Relaxed structures: P4/mmm MnPt(001) on F-43m InP(100)

2 cells of MnPt(001) on 2 of InP(100), with [100] along [001]; the film is strained by +4.2% and +4.2% in the plane and −4.6% along its normal. The learned potential PET-MAD placed the film on the substrate, for up to three pairs of terminations. DFT then relaxed up to 6 Å on each side of the interface, with the rest of the substrate held and the rest of the film rigid, and the same atoms of each slab alone.

The interface (16 In, 16 Mn, 16 P and 16 Pt atoms), relaxed in r2SCAN+rVV10:
64
Lattice="4.162 4.162 0 -4.162 4.162 0 0 0 48" pbc="T T F"
In -0.001 0.005 6.708
P 0.001 2.387 6.916
P 0.001 5.946 6.913
In -2.08 6.242 8.468
In 2.078 6.242 8.469
P -2.088 4.161 9.957
P 2.088 4.16 9.957
In 0 0 11.42
In 0 4.162 11.42
P 0 2.081 12.892
P 0 6.243 12.892
In -2.081 2.081 14.363
In 2.081 2.081 14.363
P -2.081 4.162 15.835
P 2.081 4.162 15.835
In 0 0 17.306
In 0 4.162 17.306
P 0 2.081 18.778
P 0 6.243 18.778
In -2.081 2.081 20.249
In 2.081 2.081 20.249
P -2.081 4.162 21.721
P 2.081 4.162 21.721
In 0 0 23.192
In 0 4.162 23.192
P 0.214 2.125 24.683
P -0.2 6.204 24.691
In -2.07 2.093 25.7
In 1.007 3.09 27.125
In -0.895 5.381 27.213
P -2.963 3.23 28.025
P -1.099 1.123 28.052
Mn 1.118 1.161 29.394
Mn -0.951 3.225 29.433
Mn 3.247 3.285 29.415
Mn 1.141 5.399 29.483
Pt 1.135 3.273 31.099
Pt -0.948 5.341 31.125
Pt -0.928 1.188 31.22
Pt -3.02 3.292 31.227
Mn 1.151 1.224 32.913
Mn -0.92 3.287 32.909
Mn 3.198 3.265 32.903
Mn 1.133 5.338 32.901
Pt -0.941 1.201 34.634
Pt -3.022 3.282 34.634
Pt 1.14 3.282 34.634
Pt -0.941 5.363 34.634
Mn 1.14 1.201 36.375
Mn -0.941 3.282 36.375
Mn 3.221 3.282 36.375
Mn 1.14 5.363 36.375
Pt -0.941 1.201 38.116
Pt -3.022 3.282 38.116
Pt 1.14 3.282 38.116
Pt -0.941 5.363 38.116
Mn 1.14 1.201 39.857
Mn -0.941 3.282 39.857
Mn 3.221 3.282 39.857
Mn 1.14 5.363 39.857
Pt -0.941 1.201 41.598
Pt -3.022 3.282 41.598
Pt 1.14 3.282 41.598
Pt -0.941 5.363 41.598

The strained slab of P4/mmm MnPt(001) alone (16 Mn and 16 Pt atoms), relaxed in r2SCAN+rVV10:
32
Lattice="4.162 4.162 0 -4.162 4.162 0 0 0 25.6" pbc="T T F"
Mn -0.655 3.385 6.758
Mn -2.736 5.466 6.758
Mn 1.426 5.466 6.758
Mn -0.655 7.547 6.758
Pt -0.655 1.304 8.418
Pt -2.736 3.385 8.418
Pt 1.426 3.385 8.418
Pt -0.655 5.466 8.418
Mn -0.655 3.385 10.201
Mn -2.736 5.466 10.201
Mn 1.426 5.466 10.201
Mn -0.655 7.547 10.201
Pt -0.655 1.304 11.93
Pt -2.736 3.385 11.93
Pt 1.426 3.385 11.93
Pt -0.655 5.466 11.93
Mn -0.655 3.385 13.671
Mn -2.736 5.466 13.671
Mn 1.426 5.466 13.671
Mn -0.655 7.547 13.671
Pt -0.655 1.304 15.412
Pt -2.736 3.385 15.412
Pt 1.426 3.385 15.412
Pt -0.655 5.466 15.412
Mn -0.655 3.385 17.152
Mn -2.736 5.466 17.152
Mn 1.426 5.466 17.152
Mn -0.655 7.547 17.152
Pt -0.655 1.304 18.893
Pt -2.736 3.385 18.893
Pt 1.426 3.385 18.893
Pt -0.655 5.466 18.893

The interface (16 In, 16 Mn, 16 P and 16 Pt atoms), relaxed in r2SCAN+rVV10:
64
Lattice="4.162 4.162 0 -4.162 4.162 0 0 0 50.4" pbc="T T F"
P 0.004 6.188 6.847
In -1.606 6.25 8.669
In 1.603 6.253 8.68
P -2.086 4.17 10.081
P 2.081 4.167 10.077
In -0.003 0.025 11.576
In -0.002 4.137 11.572
P 0 2.081 13.04
P 0 6.243 13.04
In -2.081 2.081 14.512
In 2.081 2.081 14.512
P -2.081 4.162 15.983
P 2.081 4.162 15.983
In 0 0 17.455
In 0 4.162 17.455
P 0 2.081 18.926
P 0 6.243 18.926
In -2.081 2.081 20.398
In 2.081 2.081 20.398
P -2.081 4.162 21.869
P 2.081 4.162 21.869
In 0 0 23.341
In 0 4.162 23.341
P 0 2.081 24.812
P 0 6.243 24.812
In -2.079 2.082 26.275
In 2.08 2.08 26.297
P -2.082 4.136 27.769
P 2.079 4.187 27.766
In -0.004 4.21 29.324
In -0.006 8.29 29.324
P 2.034 2.082 30.547
Mn -0.117 2.08 31.512
Mn 0.037 6.243 31.507
Mn -2.115 4.051 31.561
Mn 2.047 4.273 31.56
Pt 2.044 2.081 33.202
Pt -0.037 4.163 33.267
Pt 4.125 4.161 33.267
Pt 2.043 6.243 33.258
Mn -0.022 2.081 35.004
Mn 2.045 4.149 35.012
Mn -2.117 4.174 35.012
Mn -0.051 6.243 35.005
Pt 2.045 2.081 36.728
Pt -0.036 4.162 36.728
Pt 4.126 4.162 36.728
Pt 2.045 6.243 36.728
Mn -0.036 2.081 38.469
Mn -2.117 4.162 38.469
Mn 2.045 4.162 38.469
Mn -0.036 6.243 38.469
Pt 2.045 2.081 40.21
Pt -0.036 4.162 40.21
Pt 4.126 4.162 40.21
Pt 2.045 6.243 40.21
Mn -0.036 2.081 41.951
Mn -2.117 4.162 41.951
Mn 2.045 4.162 41.951
Mn -0.036 6.243 41.951
Pt 2.045 2.081 43.692
Pt -0.036 4.162 43.692
Pt 4.126 4.162 43.692
Pt 2.045 6.243 43.692
